Relaxed structures from a DFT study of an O vacancy in amorphous In-Zn oxide (In:Zn = 1:1)

They can include metastable forms and reference structures, such as a clean host or a free molecule. Learned potentials proposed many of the starting structures, and made any amorphous part.

A periodic cell (In36O89Zn36, charge +2), relaxed in r2SCAN:
161
Lattice="12.7925 0 0 0 12.7925 0 0 0 12.7925" pbc="T T T"
O 5.788 4.981 0.017
Zn 2.666 5.787 0.073
Zn 9.117 9.786 0.139
In 12.454 1.042 0.221
O 3.764 9.441 0.209
O 2.876 3.912 0.526
O 8.437 5.994 0.468
In 0.057 7.75 0.621
O 11.83 3.128 0.732
Zn 4.838 3.347 0.653
O 11.333 6.317 0.745
In 6.611 6.963 0.754
In 5.763 12.749 0.823
O 7.333 9.177 0.93
O 3.729 12.697 0.898
O 8.449 2.696 1.001
O 10.527 0.723 1.113
O 7.719 12.723 1.268
O 1.904 7.011 1.352
O 1.682 10.69 1.533
Zn 12.115 4.813 1.723
O 10.167 10.4 1.66
In 12.316 10.993 1.723
Zn 9.623 6.276 2.005
In 2.888 9.045 2.012
O 0.45 0.296 2.092
In 10.252 2.631 2.154
O 12.412 8.927 2.236
Zn 7.294 1.788 2.375
O 5.723 3.066 2.41
Zn 2.355 3.392 2.417
In 9.465 12.232 2.448
In 2.437 12.529 2.461
O 6.079 6.706 2.752
O 0.794 4.537 2.883
O 10.314 4.696 2.884
O 9.014 7.876 2.869
Zn 10.666 8.942 2.966
In 7.452 9.529 2.994
O 5.304 9.765 3.143
O 5.928 0.362 3.225
Zn 2.039 6.139 3.192
O 2.812 1.711 3.341
O 8.921 1.345 3.38
O 3.484 4.689 3.463
In 5.582 4.88 3.535
O 3.134 7.811 3.629
O 11.31 11.823 3.641
Zn 12.416 0.614 3.866
O 11.543 2.312 3.918
O 8.384 11.192 3.949
In 4.801 1.826 4.124
O 2.88 11.577 4.246
In 5.184 7.992 4.353
Zn 0.076 3.67 4.499
Zn 4.605 10.85 4.703
Zn 7.067 12.433 4.682
Zn 10.095 4.855 4.798
Zn 8.925 7.765 4.843
O 10.41 9.131 4.916
Zn 9.871 1.759 4.969
O 7.18 8.641 4.997
O 0.849 9.236 5.142
O 5.584 3.512 5.154
O 1.648 6.072 5.273
In 10.206 11.194 5.346
Zn 2.256 1.349 5.403
O 4.959 6.192 5.417
O 0.647 0.261 5.576
In 3.253 4.679 5.575
O 1.686 3.205 5.653
In 2.352 7.968 5.719
In 1.413 11.105 5.661
O 9.098 3.355 5.759
O 9.367 6.273 5.82
O 4.018 9.27 5.834
O 11.776 4.497 5.915
O 4.058 1.048 5.999
Zn 11.979 8.905 6.036
O 6.016 11.294 5.991
O 7.269 0.995 6.147
O 10.361 0.439 6.279
In 7.094 3.096 6.607
Zn 0.21 5.9 6.6
In 7.265 9.65 6.887
O 11.779 10.825 6.866
O 8.758 11.073 6.914
Zn 12.152 0.349 7.163
O 12.12 7.459 7.249
In 5.489 0.151 7.309
In 10.521 3.408 7.337
Zn 0.96 3.271 7.447
In 5.579 6.134 7.425
In 8.661 0.321 7.638
O 3.837 4.68 7.56
O 7.244 4.911 7.638
In 10.172 6.892 7.601
O 1.927 10.682 7.686
O 2.885 7.564 7.755
O 5.98 8.273 7.784
O 12.126 2.256 7.936
O 9.29 8.69 8.047
In 3.894 9.434 7.955
O 5.768 2.276 8.135
O 1.005 5.078 8.267
Zn 10.205 10.497 8.266
O 2.026 1.879 8.476
O 9.004 2.426 8.523
Zn 0.18 10.65 8.52
O 4.338 11.534 8.468
O 10.375 5.067 8.603
In 3.847 2.862 8.67
In 2.492 12.512 8.879
O 0.338 12.623 8.903
O 6.923 12.751 8.916
In 2.828 5.963 9.148
O 9.748 12.256 9.291
In 8.367 4.67 9.403
O 5.066 6.246 9.49
Zn 12.37 5.322 9.562
O 11.588 10.152 9.711
In 0.225 1.743 9.847
O 4.186 1.095 9.948
O 7.433 9.721 9.889
Zn 9.705 1.374 10.05
In 6.217 7.989 9.955
Zn 9.009 8.595 9.983
O 4.319 9.192 10.009
In 6.273 1.683 10.222
O 8.198 6.706 10.171
O 3.424 4.076 10.359
O 11.645 6.731 10.543
Zn 4.547 11.074 10.469
In 7.808 11.663 10.517
O 6.819 3.747 10.583
O 0.141 3.792 10.691
Zn 11.971 8.585 10.711
Zn 5.189 4.926 10.909
O 2.673 11.726 10.933
O 8.069 1.072 11.107
O 11.313 1.501 11.105
Zn 11.071 11.49 11.085
O 2.584 6.616 11.171
O 9.569 4.339 11.288
Zn 1.918 3.557 11.549
Zn 3.518 8.226 11.527
Zn 11.245 3.481 11.693
In 9.922 6.445 11.717
O 9.981 8.568 11.673
In 3.35 0.787 11.844
O 1.415 1.608 11.77
O 5.918 11.474 11.82
O 0.661 8.99 11.905
O 9.324 11.473 11.937
O 5.647 7.825 11.97
Zn 1.53 10.726 12.213
O 5.301 1.734 12.391
In 7.764 4.066 12.488
O 12.498 11.746 12.45
Zn 8.963 0.675 12.729
Zn 5.693 9.705 12.747

A periodic cell (In36O89Zn36, charge +2), relaxed in HSE06:
161
Lattice="12.7925 0 0 0 12.7925 0 0 0 12.7925" pbc="T T T"
Zn 2.644 5.811 0.065
Zn 9.109 9.779 0.138
In 12.443 1.04 0.226
O 3.767 9.4 0.225
O 2.871 3.937 0.52
O 8.435 5.991 0.468
Zn 4.84 3.361 0.641
In 0.015 7.761 0.638
O 11.818 3.113 0.74
In 6.612 6.949 0.741
O 11.336 6.309 0.757
In 5.758 12.765 0.798
O 7.331 9.155 0.939
O 3.729 12.713 0.898
O 8.446 2.71 1
O 10.519 0.723 1.116
O 7.7 12.727 1.274
O 1.862 7.012 1.355
O 1.679 10.694 1.535
Zn 12.1 4.793 1.742
O 10.165 10.421 1.655
In 12.312 11.006 1.729
Zn 9.616 6.265 2.008
In 2.82 9.014 1.977
O 0.453 0.289 2.09
In 10.24 2.622 2.154
O 12.407 8.952 2.237
Zn 7.287 1.802 2.37
O 5.706 3.085 2.406
Zn 2.36 3.41 2.42
In 9.456 12.237 2.45
In 2.439 12.533 2.451
O 6.06 6.681 2.73
O 0.789 4.538 2.896
O 10.301 4.681 2.894
O 9.03 7.878 2.87
Zn 10.659 8.979 2.973
In 7.464 9.522 2.99
O 5.928 0.396 3.226
Zn 2.03 6.141 3.204
O 5.346 9.758 3.155
O 2.819 1.716 3.334
O 8.917 1.344 3.376
O 3.483 4.695 3.492
In 5.574 4.874 3.54
O 3.127 7.833 3.612
O 11.29 11.823 3.643
Zn 12.408 0.604 3.863
O 11.537 2.303 3.914
O 8.378 11.189 3.94
In 4.799 1.842 4.122
O 2.887 11.598 4.234
In 5.179 7.981 4.313
Zn 0.067 3.661 4.51
Zn 4.603 10.837 4.673
Zn 7.066 12.454 4.666
Zn 10.091 4.843 4.819
Zn 8.942 7.77 4.84
O 10.416 9.145 4.921
Zn 9.865 1.755 4.97
O 7.178 8.618 4.976
O 5.629 3.508 5.137
O 0.877 9.263 5.169
O 1.661 6.098 5.283
Zn 2.263 1.366 5.388
O 4.962 6.209 5.419
In 10.198 11.193 5.353
O 0.66 0.255 5.57
In 3.24 4.703 5.588
O 1.692 3.219 5.665
In 2.368 7.984 5.718
In 1.456 11.122 5.663
O 9.106 3.343 5.783
O 9.374 6.281 5.824
O 4.033 9.266 5.836
O 11.777 4.486 5.931
O 4.068 1.063 5.989
Zn 11.994 8.926 6.036
O 6 11.317 5.971
O 7.272 0.994 6.161
O 10.348 0.421 6.275
In 7.098 3.09 6.613
Zn 0.215 5.896 6.602
In 7.205 9.68 6.801
O 11.754 10.825 6.881
O 8.733 11.044 6.902
Zn 12.152 0.357 7.149
O 12.118 7.455 7.223
In 5.485 0.161 7.301
In 10.518 3.403 7.357
In 5.604 6.149 7.41
Zn 0.966 3.272 7.462
In 8.651 0.298 7.633
O 3.85 4.683 7.553
O 7.234 4.897 7.646
In 10.187 6.893 7.593
O 1.931 10.705 7.682
O 2.883 7.584 7.755
O 6.01 8.297 7.783
O 12.128 2.259 7.941
In 3.886 9.445 7.953
O 5.762 2.27 8.136
O 9.334 8.668 8.104
O 1.022 5.088 8.273
Zn 10.199 10.474 8.271
O 2.04 1.886 8.495
O 9.018 2.393 8.516
Zn 0.171 10.678 8.512
O 4.327 11.55 8.452
O 10.351 5.069 8.592
In 3.854 2.866 8.672
In 2.495 12.522 8.885
O 0.355 12.642 8.895
O 6.909 12.737 8.911
In 2.851 5.971 9.131
O 9.712 12.23 9.277
In 8.365 4.688 9.405
O 5.085 6.261 9.462
Zn 12.392 5.32 9.577
O 11.607 10.156 9.728
In 0.222 1.74 9.85
O 4.192 1.1 9.959
Zn 9.699 1.341 10.046
In 6.221 7.999 9.95
Zn 9.014 8.565 10.016
O 4.331 9.203 9.992
O 7.446 9.691 10.026
In 6.276 1.676 10.212
O 8.188 6.686 10.199
O 3.443 4.083 10.342
O 11.64 6.717 10.549
Zn 4.545 11.084 10.459
In 7.804 11.657 10.51
O 6.842 3.731 10.574
O 0.147 3.777 10.689
Zn 11.977 8.571 10.708
Zn 5.216 4.93 10.88
O 2.668 11.731 10.929
O 8.055 1.05 11.102
O 11.316 1.495 11.1
O 2.603 6.613 11.148
Zn 11.069 11.452 11.114
O 9.576 4.344 11.292
Zn 1.938 3.544 11.533
Zn 3.546 8.221 11.509
Zn 11.249 3.467 11.694
In 9.927 6.436 11.726
O 10.003 8.546 11.706
In 3.346 0.78 11.841
O 1.417 1.601 11.773
O 5.902 11.473 11.83
O 0.642 8.98 11.932
O 9.314 11.469 11.932
O 5.651 7.809 11.962
Zn 1.509 10.727 12.211
O 5.287 1.735 12.388
In 7.778 4.069 12.479
O 12.491 11.752 12.47
Zn 8.948 0.652 12.731
Zn 5.697 9.691 12.743
O 5.812 4.973 12.783

A periodic cell (In36O89Zn36, charge +2), relaxed in r2SCAN:
161
Lattice="12.7925 0 0 0 12.7925 0 0 0 12.7925" pbc="T T T"
Zn 8.994 9.712 0.101
In 12.41 1.14 0.241
O 3.787 9.432 0.231
O 8.361 5.94 0.427
O 2.932 2.975 0.452
O 11.177 6.389 0.644
Zn 4.869 3.203 0.67
In 6.507 6.836 0.725
In 5.793 12.673 0.704
O 11.812 3.206 0.768
In 12.619 7.946 0.789
O 3.756 12.598 0.83
O 7.264 8.966 0.884
O 8.525 2.713 0.967
O 10.53 0.709 1.118
O 1.231 6.416 1.102
O 7.694 12.761 1.352
Zn 12.307 4.953 1.589
O 1.496 10.734 1.558
O 9.601 10.132 1.885
O 0.604 0.741 2.035
Zn 9.552 6.14 1.973
In 10.304 2.678 2.194
In 3.308 9.624 2.196
Zn 7.387 1.767 2.322
Zn 2.32 3.247 2.338
O 5.773 2.858 2.446
In 9.589 12.159 2.421
In 2.451 12.749 2.374
O 6.056 6.535 2.723
O 12.323 8.56 2.678
O 0.821 4.401 2.881
Zn 2.055 6.11 2.941
In 7.668 9.496 2.92
O 10.338 4.691 2.956
O 8.933 7.639 3.009
Zn 10.487 8.795 3.029
O 5.434 9.699 3.041
In 0.208 10.429 3.16
O 3.463 4.67 3.337
O 8.949 1.288 3.375
O 3.119 7.882 3.402
O 5.797 12.774 3.437
O 2.881 1.71 3.478
In 5.546 4.716 3.517
O 3.085 11.247 3.686
O 11.452 11.754 3.663
Zn 12.564 0.633 3.814
O 11.542 2.232 3.954
O 8.495 11.239 4.027
In 4.825 1.625 4.17
In 5.259 7.918 4.199
Zn 0.058 3.624 4.466
Zn 4.983 11.075 4.454
Zn 7.258 12.481 4.754
Zn 10.113 4.899 4.864
Zn 9.866 1.77 4.969
Zn 8.909 7.697 4.999
O 7.194 8.644 4.966
O 10.43 9.141 4.967
O 0.947 9.675 5.012
O 1.62 6.189 5.114
O 5.484 3.358 5.178
O 4.946 6.176 5.317
O 0.87 0.112 5.447
In 10.195 11.2 5.392
In 3.158 4.741 5.46
In 2.347 8.084 5.493
O 1.639 3.277 5.693
O 3.849 9.583 5.744
In 2.304 11.27 5.701
Zn 2.301 1.47 5.781
O 9.1 3.357 5.773
O 3.905 0.315 5.867
O 11.809 4.424 5.935
O 9.548 6.304 5.998
Zn 12.097 9.046 5.999
O 6.149 11.231 6.041
O 7.297 0.99 6.193
O 10.41 0.448 6.271
Zn 0.246 5.857 6.497
In 7.087 3.073 6.628
In 7.327 9.622 6.911
O 11.733 10.835 6.894
Zn 12.289 0.217 6.958
O 8.791 11.104 7.02
O 12.337 7.536 7.107
In 5.53 0.046 7.326
In 10.573 3.323 7.346
In 5.493 6.161 7.358
O 3.778 4.713 7.461
O 3.002 7.546 7.488
Zn 0.918 3.189 7.563
O 7.142 4.911 7.59
In 8.731 0.344 7.691
O 5.933 8.281 7.723
O 2.054 10.622 7.711
In 10.445 6.948 7.762
O 2.29 1.74 7.914
In 3.926 9.431 7.93
O 9.32 8.672 7.995
O 12.145 2.128 8.065
O 5.668 2.19 8.06
O 0.934 5.043 8.268
Zn 10.242 10.475 8.261
Zn 0.268 10.558 8.411
O 8.93 2.449 8.474
In 3.817 2.941 8.649
O 10.399 4.982 8.579
O 4.407 11.535 8.58
O 0.497 12.521 8.653
O 6.963 0.001 8.947
In 2.609 12.586 8.922
In 2.779 6.037 8.98
In 8.342 4.731 9.311
O 5.001 6.247 9.44
O 9.836 12.384 9.39
Zn 12.323 5.39 9.555
O 11.632 10.163 9.632
O 7.396 9.727 9.788
In 6.16 7.981 9.918
Zn 8.957 8.592 9.901
In 12.648 1.088 9.988
O 4.045 1.245 10.013
O 4.292 9.175 10.006
Zn 9.552 1.56 10.116
O 8.096 6.735 10.133
O 11.303 6.93 10.055
In 6.204 1.676 10.214
O 3.329 4.197 10.309
O 6.795 3.749 10.493
In 7.763 11.65 10.527
Zn 4.398 11.023 10.608
Zn 11.88 8.621 10.716
O 2.284 6.98 10.779
Zn 5.146 4.943 10.888
Zn 10.907 11.482 10.97
O 2.617 11.834 11.015
O 11.146 1.896 11.115
O 8 1.073 11.168
O 9.543 4.412 11.219
O 0.249 4.619 11.257
O 1.241 1.727 11.473
Zn 1.935 3.553 11.559
Zn 3.505 8.193 11.561
O 9.913 8.6 11.616
In 9.808 6.496 11.664
O 12.517 12.252 11.72
Zn 11.301 3.743 11.759
O 5.941 11.354 11.807
O 5.527 7.683 11.919
In 3.238 1 11.955
Zn 1.33 6.043 12.046
O 9.253 11.428 11.983
O 0.356 9.155 12.052
Zn 1.194 10.94 12.191
O 5.406 1.639 12.335
In 7.759 4.009 12.408
Zn 5.706 9.582 12.709
Zn 8.937 0.724 12.775
O 5.756 4.835 12.788

A periodic cell (In36O89Zn36, charge +2), relaxed in HSE06:
161
Lattice="12.7925 0 0 0 12.7925 0 0 0 12.7925" pbc="T T T"
Zn 8.973 9.712 0.096
In 12.398 1.121 0.259
O 3.805 9.407 0.26
O 2.939 2.989 0.441
O 8.369 5.936 0.422
Zn 4.877 3.205 0.649
In 5.793 12.692 0.634
O 11.195 6.38 0.654
In 6.52 6.823 0.703
O 11.805 3.177 0.775
In 12.625 7.934 0.801
O 3.767 12.637 0.823
O 7.247 8.949 0.898
O 8.52 2.715 0.961
O 10.516 0.698 1.128
O 1.259 6.449 1.103
O 7.655 12.77 1.363
Zn 12.281 4.928 1.612
O 1.52 10.721 1.575
O 9.55 10.167 1.885
O 0.611 0.691 2.029
Zn 9.555 6.144 1.974
In 10.29 2.667 2.189
In 3.322 9.629 2.209
Zn 7.378 1.773 2.318
Zn 2.338 3.256 2.337
O 5.757 2.853 2.434
In 9.572 12.174 2.44
In 2.474 12.752 2.371
O 6.065 6.479 2.695
O 12.3 8.606 2.651
O 0.826 4.406 2.88
O 10.333 4.676 2.947
Zn 2.059 6.113 2.94
In 7.662 9.512 2.915
O 8.94 7.661 2.983
Zn 10.472 8.851 3.016
O 5.434 9.687 3.063
In 0.226 10.437 3.157
O 8.951 1.299 3.369
O 3.47 4.678 3.364
O 3.154 7.895 3.417
O 2.893 1.709 3.465
In 5.545 4.683 3.515
O 5.79 12.775 3.492
O 3.07 11.257 3.694
O 11.455 11.734 3.663
Zn 12.559 0.622 3.804
O 11.545 2.227 3.943
O 8.499 11.245 4.041
In 5.296 7.866 4.136
In 4.819 1.62 4.187
Zn 0.062 3.62 4.469
Zn 4.966 11.073 4.471
Zn 7.248 12.473 4.779
Zn 10.114 4.872 4.869
O 7.192 8.636 4.942
Zn 9.877 1.758 4.969
Zn 8.925 7.702 4.962
O 10.427 9.15 4.962
O 0.952 9.666 5.001
O 1.632 6.222 5.117
O 5.544 3.339 5.158
O 4.958 6.187 5.32
In 10.196 11.194 5.399
O 0.87 0.114 5.457
In 3.147 4.775 5.467
In 2.384 8.104 5.487
O 1.654 3.293 5.696
In 2.278 11.271 5.712
Zn 2.296 1.475 5.805
O 9.119 3.336 5.793
O 3.806 9.647 5.785
O 3.915 0.35 5.884
O 11.814 4.423 5.946
O 9.52 6.295 5.967
Zn 12.1 9.043 5.987
O 6.141 11.232 6.06
O 7.308 0.984 6.22
O 10.405 0.426 6.271
Zn 0.25 5.872 6.494
In 7.104 3.06 6.636
In 7.307 9.62 6.867
O 11.727 10.822 6.899
Zn 12.283 0.222 6.968
O 8.78 11.08 7.015
O 12.289 7.525 7.097
In 5.527 0.048 7.332
In 5.525 6.162 7.346
In 10.57 3.333 7.366
O 3.796 4.721 7.446
O 2.986 7.572 7.491
Zn 0.914 3.21 7.56
O 7.147 4.894 7.593
In 8.728 0.324 7.691
In 10.409 6.933 7.721
O 5.942 8.29 7.717
O 2.037 10.655 7.728
O 2.286 1.756 7.929
In 3.9 9.449 7.941
O 9.312 8.649 8.01
O 5.669 2.191 8.064
O 12.144 2.151 8.077
O 0.953 5.068 8.268
Zn 10.233 10.446 8.255
Zn 0.249 10.585 8.428
O 8.944 2.425 8.467
In 3.824 2.943 8.633
O 10.366 5.001 8.566
O 4.388 11.55 8.575
O 0.489 12.548 8.672
In 2.601 12.599 8.925
O 6.953 12.788 8.948
In 2.807 6.048 8.968
In 8.34 4.744 9.318
O 5.02 6.252 9.413
O 9.799 12.362 9.388
Zn 12.362 5.434 9.563
O 11.615 10.169 9.646
In 6.153 7.989 9.907
Zn 8.949 8.554 9.916
O 7.402 9.704 9.865
In 12.657 1.113 9.999
O 4.041 1.25 10.006
O 4.293 9.18 9.998
Zn 9.539 1.543 10.115
O 8.086 6.716 10.146
O 11.306 6.919 10.094
In 6.206 1.676 10.2
O 3.351 4.194 10.281
O 6.821 3.737 10.487
In 7.763 11.646 10.513
Zn 4.389 11.033 10.594
Zn 11.855 8.63 10.732
O 2.316 6.957 10.776
Zn 5.17 4.94 10.863
Zn 10.894 11.494 10.971
O 2.61 11.845 11.011
O 11.141 1.882 11.109
O 7.986 1.057 11.166
O 9.556 4.415 11.225
O 0.268 4.621 11.263
O 1.242 1.725 11.477
Zn 1.952 3.547 11.535
Zn 3.522 8.189 11.563
O 9.906 8.578 11.641
In 9.822 6.484 11.672
O 12.505 12.258 11.737
Zn 11.318 3.726 11.759
O 5.935 11.348 11.796
In 3.233 1.005 11.94
O 5.54 7.67 11.906
O 9.233 11.43 11.98
Zn 1.341 6.051 12.052
O 0.348 9.138 12.066
Zn 1.175 10.935 12.195
O 5.399 1.645 12.299
In 7.778 4.012 12.399
Zn 5.713 9.571 12.693
Zn 8.917 0.698 12.781
O 5.782 4.829 12.765

A periodic cell (In36O89Zn36, charge +2), relaxed in r2SCAN:
161
Lattice="12.7925 0 0 0 12.7925 0 0 0 12.7925" pbc="T T T"
Zn 9.117 9.733 0.107
In 12.458 0.915 0.348
O 8.458 5.923 0.439
O 2.866 3.919 0.462
Zn 4.824 3.361 0.612
O 11.411 6.266 0.628
In 6.598 6.872 0.687
In 0.112 7.762 0.688
O 11.847 3.041 0.767
O 3.726 12.649 0.847
In 5.766 12.749 0.829
O 7.338 8.927 0.87
O 8.479 2.683 0.973
O 10.503 0.679 1.149
O 2.01 7.042 1.268
O 7.716 12.737 1.303
Zn 12.121 4.781 1.671
O 1.812 10.596 1.67
In 3.32 9.139 1.888
O 9.521 10.159 1.932
Zn 9.586 6.149 1.997
O 0.505 0.184 2.232
In 10.25 2.594 2.182
Zn 7.297 1.805 2.338
O 5.713 3.093 2.347
Zn 2.344 3.498 2.371
O 12.29 8.733 2.371
In 9.513 12.17 2.462
In 2.526 12.652 2.467
O 5.947 6.721 2.657
O 0.785 4.615 2.863
O 10.36 4.656 2.929
In 7.605 9.509 2.881
O 8.96 7.634 2.999
Zn 10.516 8.813 2.967
O 5.295 9.751 2.976
In 0.18 10.573 2.982
Zn 2.057 6.261 3.12
O 5.847 0.398 3.192
O 2.811 1.834 3.301
O 8.897 1.319 3.388
O 3.465 4.76 3.46
In 5.582 4.911 3.512
O 3.098 7.953 3.577
O 11.335 11.732 3.724
O 11.547 2.253 3.943
Zn 12.447 0.578 3.964
O 8.347 11.268 4.042
In 4.802 1.94 4.09
O 3.064 11.783 4.248
In 5.144 8.004 4.284
Zn 0.013 3.706 4.437
Zn 4.729 10.89 4.506
Zn 7.091 12.592 4.611
Zn 10.085 4.954 4.861
O 7.145 8.662 4.881
O 10.391 9.152 4.928
O 0.855 9.769 4.883
Zn 9.831 1.772 4.978
Zn 8.911 7.741 4.976
O 5.771 3.543 5.054
O 1.572 6.296 5.187
Zn 2.214 1.511 5.344
O 4.962 6.211 5.342
In 10.087 11.19 5.402
In 3.118 4.863 5.541
O 0.766 0.225 5.635
O 1.607 3.335 5.637
O 9.096 3.396 5.738
In 2.2 8.21 5.676
O 3.979 9.383 5.763
O 11.777 4.489 5.915
O 5.979 11.398 5.889
O 4.02 1.385 6
O 9.499 6.348 6.013
Zn 12.066 9.143 5.966
In 2.013 11.297 5.967
O 7.215 1.041 6.148
O 10.278 0.428 6.278
Zn 0.163 5.937 6.528
In 7.104 3.145 6.617
In 7.106 9.755 6.682
O 11.638 10.886 6.95
O 8.659 11.032 6.985
Zn 12.131 0.225 7.112
O 12.249 7.62 7.083
In 5.362 0.226 7.196
In 10.505 3.364 7.317
Zn 0.871 3.272 7.441
In 5.459 6.194 7.364
O 3.796 4.655 7.476
O 3.148 7.386 7.547
O 1.709 9.892 7.518
In 8.55 0.294 7.638
O 7.143 4.965 7.63
O 3.652 11.718 7.608
In 10.389 6.998 7.798
O 5.992 8.383 7.773
O 12.076 2.161 7.918
In 3.844 9.383 7.934
O 5.752 2.271 8.145
O 0.942 5.116 8.216
O 9.315 8.694 8.242
Zn 10.157 10.49 8.329
O 8.919 2.4 8.47
Zn 0.177 10.512 8.496
O 1.935 1.976 8.559
In 3.811 2.858 8.565
O 10.357 5.008 8.564
O 0.419 12.514 8.82
O 6.741 12.625 8.867
In 2.497 12.648 9.044
In 2.79 5.925 9.068
In 8.344 4.705 9.337
O 9.608 12.246 9.311
O 5.035 6.247 9.44
Zn 12.301 5.27 9.554
O 11.573 10.174 9.743
O 4.121 1.036 9.9
In 0.135 1.666 9.854
In 6.259 7.918 9.888
O 4.317 9.288 9.946
Zn 9.621 1.403 10.026
O 11.417 6.852 10.124
Zn 9.023 8.575 10.122
In 6.217 1.646 10.188
O 8.16 6.675 10.211
O 3.433 4.059 10.294
O 6.835 3.71 10.525
O 7.394 9.582 10.535
In 7.742 11.656 10.519
O 0.087 3.795 10.677
Zn 5.211 4.895 10.829
Zn 11.947 8.598 10.75
O 2.55 11.767 11.018
O 7.998 1.029 11.099
O 11.221 1.484 11.076
O 2.498 6.607 11.067
Zn 11.033 11.543 11.063
O 9.599 4.311 11.247
Zn 4.189 10.81 11.163
Zn 3.587 8.104 11.441
Zn 1.895 3.553 11.455
Zn 11.236 3.398 11.734
In 9.962 6.39 11.688
O 1.379 1.634 11.767
O 10.078 8.5 11.773
In 3.316 0.861 11.861
O 5.57 7.672 11.875
O 0.632 8.959 11.93
O 5.899 11.514 11.863
O 9.298 11.448 11.959
O 12.52 11.889 12.212
O 5.259 1.733 12.342
Zn 1.258 10.762 12.327
In 7.787 4.016 12.422
Zn 6.078 9.595 12.389
Zn 8.951 0.62 12.724
O 5.812 4.93 12.733
Zn 2.641 5.776 12.771
O 3.901 9.521 12.758

A periodic cell (In36O89Zn36, charge +2), relaxed in HSE06:
161
Lattice="12.7925 0 0 0 12.7925 0 0 0 12.7925" pbc="T T T"
Zn 9.101 9.739 0.099
In 12.454 0.944 0.338
O 8.446 5.922 0.443
O 2.866 3.91 0.457
Zn 4.828 3.366 0.611
O 11.81 3.048 0.748
O 11.391 6.268 0.672
In 6.596 6.87 0.686
In 0.094 7.745 0.707
In 5.765 12.752 0.81
O 7.32 8.928 0.887
O 3.729 12.637 0.864
O 8.469 2.679 0.961
O 10.497 0.676 1.141
O 1.949 6.982 1.271
O 7.701 12.724 1.306
Zn 12.107 4.761 1.692
O 1.789 10.625 1.741
In 3.349 9.228 1.918
O 9.515 10.176 1.922
Zn 9.588 6.149 1.998
O 0.559 0.371 2.18
In 10.239 2.584 2.17
Zn 7.299 1.805 2.333
O 5.717 3.118 2.352
Zn 2.345 3.496 2.379
O 12.296 8.684 2.409
In 9.526 12.175 2.454
In 2.516 12.681 2.475
O 5.952 6.702 2.653
O 0.777 4.587 2.878
O 10.331 4.633 2.926
In 7.616 9.529 2.872
O 8.962 7.655 2.975
Zn 10.51 8.839 2.958
O 5.286 9.766 2.981
Zn 2.052 6.253 3.115
In 0.216 10.47 3.075
O 5.869 0.429 3.194
O 2.856 1.842 3.314
O 8.909 1.311 3.377
O 3.468 4.764 3.482
In 5.576 4.91 3.521
O 3.118 7.97 3.547
O 11.396 11.696 3.702
Zn 12.464 0.575 3.909
O 11.537 2.241 3.938
O 8.376 11.277 4.033
In 4.83 1.956 4.092
O 3.021 11.748 4.239
In 5.161 7.996 4.253
Zn 0 3.689 4.456
Zn 4.704 10.893 4.521
Zn 7.105 12.598 4.602
Zn 10.067 4.919 4.862
Zn 8.911 7.762 4.937
O 7.138 8.687 4.856
O 10.409 9.156 4.926
Zn 9.841 1.761 4.974
O 5.816 3.549 5.049
O 0.882 9.719 4.952
O 1.59 6.303 5.186
Zn 2.235 1.519 5.339
O 4.962 6.234 5.349
In 10.104 11.182 5.396
In 3.112 4.864 5.546
O 0.782 0.222 5.617
O 1.612 3.338 5.65
In 2.259 8.194 5.651
O 9.109 3.37 5.765
O 3.998 9.377 5.779
O 11.765 4.497 5.926
O 5.976 11.415 5.872
O 4.047 1.371 5.973
O 9.428 6.334 5.962
Zn 12.064 9.127 6.017
In 2.014 11.306 5.993
O 7.225 1.037 6.159
O 10.281 0.398 6.263
Zn 0.178 5.937 6.528
In 7.119 3.131 6.626
In 7.067 9.773 6.653
O 11.639 10.878 6.956
O 8.653 11.001 6.962
Zn 12.144 0.244 7.089
O 12.194 7.578 7.095
In 5.369 0.234 7.188
In 10.503 3.372 7.342
In 5.492 6.185 7.353
Zn 0.881 3.28 7.455
O 3.809 4.665 7.465
In 8.553 0.267 7.622
O 7.147 4.943 7.642
O 3.109 7.413 7.554
O 1.724 9.957 7.568
O 3.666 11.746 7.616
In 10.324 6.966 7.719
O 6.003 8.385 7.761
O 12.08 2.175 7.913
In 3.818 9.385 7.946
O 5.74 2.268 8.145
O 0.963 5.129 8.22
O 9.347 8.665 8.262
Zn 10.158 10.469 8.324
O 8.931 2.373 8.454
Zn 0.173 10.562 8.526
O 1.957 1.989 8.56
In 3.82 2.875 8.573
O 10.325 5.033 8.558
O 0.444 12.551 8.81
O 6.737 12.623 8.853
In 2.517 12.67 9.047
In 2.81 5.938 9.058
O 9.58 12.221 9.294
In 8.334 4.721 9.356
O 5.046 6.259 9.414
Zn 12.338 5.297 9.564
In 0.137 1.671 9.847
O 11.573 10.177 9.76
O 4.123 1.052 9.924
In 6.25 7.931 9.875
O 4.321 9.287 9.942
Zn 9.603 1.375 10.014
Zn 9.009 8.537 10.128
In 6.214 1.641 10.178
O 8.13 6.67 10.216
O 11.457 6.805 10.25
O 3.446 4.076 10.277
O 6.842 3.697 10.527
O 7.39 9.582 10.521
In 7.728 11.65 10.5
O 0.094 3.78 10.658
Zn 5.228 4.904 10.813
Zn 11.922 8.594 10.763
O 11.216 1.494 11.043
O 2.55 11.771 11.01
O 7.977 1.007 11.086
O 2.523 6.599 11.057
Zn 11.016 11.543 11.072
O 9.582 4.323 11.25
Zn 4.173 10.796 11.178
Zn 1.911 3.536 11.432
Zn 3.605 8.096 11.445
O 1.393 1.629 11.74
Zn 11.23 3.398 11.704
In 9.966 6.382 11.72
O 10.05 8.486 11.785
In 3.313 0.844 11.876
O 5.585 7.675 11.871
O 9.274 11.448 11.944
O 5.889 11.502 11.863
O 0.587 8.966 11.977
O 12.509 11.931 12.195
Zn 1.211 10.773 12.298
O 5.245 1.721 12.357
In 7.786 4.021 12.425
Zn 6.093 9.589 12.373
Zn 8.925 0.608 12.725
O 5.822 4.932 12.72
Zn 2.621 5.767 12.767
O 3.882 9.507 12.774
